Relaxed structures: BaPt4Al6

One point defect at a time was put into BaPt4Al6: Al vacancy (11-fold site); Al-on-Pt antisite (9-fold site); Al interstitial. The perfect cell has 33 atoms. Its lattice was held, and the atoms relaxed.

BaPt4Al6 (P-6m2), relaxed in r2SCAN:
{"group": "P-6m2", "cell": {"a": 7.346, "c": 4.13}, "sites": [["Al", "3j", 0.5335, 0.0671, 0], ["Al", "3k", 0.2043, 0.4086, 0.5], ["Ba", "1a", 0, 0, 0], ["Pt", "1c", "1/3", "2/3", 0], ["Pt", "3k", 0.4101, 0.2051, 0.5]]}

BaPt4Al6 (P-6m2), relaxed in PBEsol:
{"group": "P-6m2", "cell": {"a": 7.326, "c": 4.103}, "sites": [["Al", "3j", 0.5332, 0.0664, 0], ["Al", "3k", 0.2028, 0.4056, 0.5], ["Ba", "1a", 0, 0, 0], ["Pt", "1c", "1/3", "2/3", 0], ["Pt", "3k", 0.4107, 0.2054, 0.5]]}

A neutral Al vacancy (11-fold site) in BaPt4Al6 (P-6m2), 33-atom cell, relaxed in r2SCAN:
32
Lattice="7.3462 0 4.1302 -3.6731 6.362 4.1302 -3.6731 -6.362 4.1302" pbc="T T T"
Ba -3.642 -6.325 4.118
Al 1.41 -3.377 4.131
Pt -3.654 -2.131 4.13
Pt 3.646 -2.107 4.109
Ba -0.017 -0.045 4.143
Al -3.646 0.407 4.117
Al 3.693 0.431 4.146
Al -2.2 2.948 4.115
Al 2.177 2.977 4.177
Pt -0.026 4.258 4.152
Pt -5.076 1.29 6.112
Pt -3.653 3.753 6.117
Pt 1.405 -5.042 6.177
Al -3.64 -3.764 6.197
Al 3.698 -3.74 6.193
Al -5.085 -1.305 6.191
Al -2.258 -1.333 6.198
Al 2.26 -1.306 6.2
Al 5.113 -1.328 6.193
Pt -2.277 1.304 6.214
Pt 2.254 1.29 6.205
Pt 5.098 1.298 6.195
Al -0.012 2.593 6.191
Pt 3.683 3.765 6.186
Al -1.432 5.068 6.195
Al 1.422 5.076 6.2
Pt -1.404 -5.075 6.274
Pt 0.018 -2.611 6.279
Al 2.183 2.989 8.214
Al 1.498 -3.408 8.274
Ba -0.02 0.012 8.26
Al -3.717 0.467 8.259

A neutral Al vacancy (11-fold site) in BaPt4Al6 (P-6m2), 33-atom cell, relaxed in PBEsol:
32
Lattice="7.3261 0 4.1031 -3.6631 6.3446 4.1031 -3.6631 -6.3446 4.1031" pbc="T T T"
Ba -3.636 -6.315 4.091
Al 1.385 -3.359 4.105
Pt -3.629 -2.134 4.103
Pt 3.631 -2.107 4.083
Ba -0.012 -0.039 4.115
Al -3.637 0.4 4.091
Al 3.682 0.425 4.118
Al -2.19 2.944 4.088
Al 2.171 2.971 4.148
Pt -0.023 4.253 4.123
Pt 1.403 -5.028 6.141
Al -5.085 -1.289 6.147
Pt -5.058 1.293 6.075
Pt -3.649 3.734 6.082
Pt 3.675 3.749 6.145
Pt -1.395 -5.052 6.227
Al -3.626 -3.774 6.152
Al 3.692 -3.754 6.156
Pt 0.014 -2.611 6.234
Al -2.229 -1.32 6.153
Al 2.237 -1.296 6.162
Al 5.118 -1.317 6.157
Pt -2.271 1.299 6.168
Pt 2.254 1.288 6.165
Pt 5.083 1.295 6.155
Al -0.012 2.566 6.15
Al -1.448 5.066 6.155
Al 1.435 5.072 6.159
Al 1.498 -3.395 8.218
Ba -0.023 0.013 8.206
Al -3.724 0.48 8.204
Al 2.175 2.979 8.161

A neutral Al-on-Pt antisite (9-fold site) in BaPt4Al6 (P-6m2), 33-atom cell, relaxed in r2SCAN:
{"group": "R32", "cell": {"a": 12.724, "c": 12.391}, "sites": [["Al", "3b", 0, 0, 0.5], ["Al", "9d", 0, 0.8697, 0], ["Al", "9e", 0, 0.2075, 0.5], ["Al", "18f", 0.0006, 0.8684, 0.328], ["Al", "18f", 0.0019, 0.2005, 0.8353], ["Ba", "9e", 0, 0.6697, 0.5], ["Pt", "6c", 0, 0, 0.1658], ["Pt", "9d", 0, 0.4614, 0], ["Pt", "18f", 0.0004, 0.4625, 0.3344]]}

A neutral Al-on-Pt antisite (9-fold site) in BaPt4Al6 (P-6m2), 33-atom cell, relaxed in PBEsol:
{"group": "R32", "cell": {"a": 12.689, "c": 12.309}, "sites": [["Al", "3a", 0, 0, 0], ["Al", "9d", 0, 0.2069, 0], ["Al", "9e", 0, 0.8683, 0.5], ["Al", "18f", 0.0005, 0.8668, 0.8278], ["Al", "18f", 0.0016, 0.2001, 0.3351], ["Ba", "9d", 0, 0.6697, 0], ["Pt", "6c", 0, 0, 0.3342], ["Pt", "9e", 0, 0.4611, 0.5], ["Pt", "18f", 0.0003, 0.4622, 0.8344]]}
